Relaxed structures: YSi on CdS(000-1)

The contact is strained to fit the semiconductor's face, in one or more orientations, and the learned potential PET-MAD chose the terminations. DFT then relaxed each cell, with the semiconductor's middle held.

A periodic cell with two interfaces (Cd28S34Si16Y24), relaxed in r2SCAN:
102
Lattice="8.3407 0 0 4.1703 7.2232 0 3.3674 3.4151 39.5838" pbc="T T T"
Cd 2.085 1.204 1.277
Cd 6.255 1.204 1.277
Cd 4.17 4.816 1.277
Cd 8.341 4.816 1.277
S 6.255 3.612 2.111
S 10.426 3.612 2.111
S 8.341 7.223 2.111
S 12.511 7.223 2.111
Cd 6.255 3.612 4.666
Cd 10.426 3.612 4.666
Cd 8.341 7.223 4.666
Cd 12.511 7.223 4.666
S 2.085 1.204 5.5
S 6.255 1.204 5.5
S 4.17 4.816 5.5
S 8.341 4.816 5.5
Cd 6.212 1.266 8.033
Cd 8.296 4.813 8.035
Cd 2.075 1.212 8.077
Cd 4.189 4.776 8.072
S 8.337 7.231 8.795
S 10.4 3.624 8.856
S 12.461 7.237 8.903
S 6.271 3.6 9.013
Cd 8.969 7.055 11.344
Cd 7.573 3.407 11.435
Cd 10.456 4.437 11.402
Y 12.384 7.093 11.567
Cd 4.433 2.732 11.777
S 6.429 6.085 11.83
S 2.681 1.717 14.343
S 12.067 7.138 14.282
S 5.817 3.529 14.374
S 8.955 5.346 14.394
Y 6.369 6.223 14.51
Y 8.436 2.653 14.569
Y 3.199 4.402 14.622
Y 9.46 8.05 14.597
Y 12.078 7.133 17.029
Y 2.694 1.716 17.056
Y 5.813 3.516 17.062
Y 8.955 5.33 17.07
Si 8.426 2.618 17.698
Si 3.216 4.426 17.703
Si 6.341 6.232 17.741
Si 9.469 8.035 17.701
Si 6.868 1.712 19.315
Si 9.99 3.52 19.32
Si 4.773 5.329 19.333
Si 7.91 7.135 19.337
Y 4.246 2.612 20.078
Y 7.396 4.431 20.08
Y 10.506 6.226 20.112
Y 13.647 8.039 20.109
Y 9.991 3.522 22.369
Y 4.761 5.359 22.359
Y 7.908 7.133 22.376
Y 11.05 8.906 22.356
Si 4.176 2.573 23.049
Si 7.465 4.469 23.048
Si 10.513 6.228 23.157
Si 13.64 8.039 23.156
Si 5.821 3.52 24.303
Si 8.96 5.333 24.797
Si 12.077 7.133 24.795
Si 6.852 8.934 24.801
Y 8.341 2.646 25.454
Y 11.641 4.396 25.454
Y 6.322 6.15 25.458
Y 9.485 8.113 25.451
S 5.825 3.517 26.494
Y 8.817 5.245 27.761
Y 12.076 7.15 27.762
Y 7.03 9.005 27.78
S 11.402 4.561 28.244
S 8.603 2.51 28.256
S 6.325 6.446 28.273
S 9.514 7.831 28.281
Cd 7.635 3.17 30.614
Cd 3.319 3.759 30.732
Cd 5.686 6.83 30.797
Cd 9.547 7.229 30.836
S 5.602 4.434 31.537
S 9.465 4.768 31.496
S 11.848 8.018 31.509
S 7.465 8.487 31.489
Cd 5.453 4.619 34.083
Cd 9.623 4.619 34.083
Cd 7.538 8.231 34.083
Cd 11.708 8.231 34.083
S 3.367 3.415 34.918
S 7.538 3.415 34.918
S 5.453 7.027 34.918
S 9.623 7.027 34.918
Cd 3.367 3.415 37.472
Cd 7.538 3.415 37.472
Cd 5.453 7.027 37.472
Cd 9.623 7.027 37.472
S 5.453 4.619 38.307
S 9.623 4.619 38.307
S 7.538 8.231 38.307
S 11.708 8.231 38.307
